Relaxed surfaces of ScTi5N4 (C2/m)

Miller indices refer to the conventional cell with roughly a = 13.0 Å, b = 3.1 Å, c = 6.2 Å, beta = 105.1°. A slab's termination, or an adsorbate's site, needn't be the most stable one. Unless it was free, the lattice is the bulk crystal's, which may come from another functional.

A (11-2) slab with H added as an adsorbate (HN16Sc4Ti20), relaxed in RPBE with the first 20 atoms held:
41
Lattice="6.7026 0 0 2.9867 8.2176 0 0 0 21.6326" pbc="T T F"
N 4.638 0.759 6.214
N 7.41 2.179 6.184
N 2.244 6.068 6.196
N 5.038 7.494 6.197
Sc 9.674 8.212 6.272
Ti 2.657 1.257 6.44
Ti 5.425 2.668 6.418
Ti 4.253 5.62 6.388
Ti 7.021 6.954 6.377
Ti 8.195 4.141 6.472
Ti 4.74 0.717 8.394
N 8.123 4.17 8.429
Ti 4.989 7.561 8.395
N 2.748 1.315 8.503
Sc 7.407 2.021 8.504
N 5.377 2.756 8.459
Ti 6.052 4.755 8.534
Ti 8.941 6.185 8.481
N 2.976 8.154 8.501
Ti 3.392 3.343 8.568
Ti 2.789 1.381 10.596
Ti 5.426 2.805 10.563
Sc 8.118 4.116 10.631
N 6.07 4.826 10.629
N 8.822 6.212 10.649
Ti 9.559 8.182 10.648
N 7.402 1.965 10.703
N 3.445 3.379 10.694
Ti 4.075 5.426 10.738
Ti 6.809 6.797 10.723
Ti 7.318 2.004 12.644
Ti 6.16 4.897 12.678
Ti 4.526 0.57 12.837
Ti 3.417 3.424 12.759
Ti 4.761 7.395 12.754
N 6.556 0.079 12.936
N 8.106 3.947 12.947
N 4.178 5.374 12.914
Sc 8.822 6.147 12.862
N 6.753 6.881 12.929
H 4.058 2.072 13.942

A (11-2) slab with H added as an adsorbate (HN16Sc4Ti20), relaxed in RPBE with the first 20 atoms held:
41
Lattice="6.7026 0 0 2.9867 8.2176 0 0 0 21.6326" pbc="T T F"
N 4.638 0.759 6.214
N 7.41 2.179 6.184
N 2.244 6.068 6.196
N 5.038 7.494 6.197
Sc 9.674 8.212 6.272
Ti 2.657 1.257 6.44
Ti 5.425 2.668 6.418
Ti 4.253 5.62 6.388
Ti 7.021 6.954 6.377
Ti 8.195 4.141 6.472
Ti 4.74 0.717 8.394
N 8.123 4.17 8.429
Ti 4.989 7.561 8.395
N 2.748 1.315 8.503
Sc 7.407 2.021 8.504
N 5.377 2.756 8.459
Ti 6.052 4.755 8.534
Ti 8.941 6.185 8.481
N 2.976 8.154 8.501
Ti 3.392 3.343 8.568
Ti 2.762 1.39 10.597
Ti 5.432 2.797 10.566
Sc 8.116 4.123 10.627
N 6.071 4.831 10.627
N 8.828 6.209 10.633
N 7.4 1.973 10.699
N 3.443 3.389 10.669
Ti 4.079 5.429 10.737
Ti 6.821 6.802 10.742
Ti 9.57 8.179 10.651
Ti 4.58 0.522 12.746
H 2.629 1.402 12.716
Ti 7.304 2.02 12.666
Ti 3.409 3.475 12.709
Ti 6.164 4.88 12.692
Ti 4.775 7.385 12.763
N 6.576 0.067 12.944
N 4.182 5.383 12.922
Sc 8.83 6.142 12.867
N 6.764 6.865 12.945
N 8.113 3.962 12.954
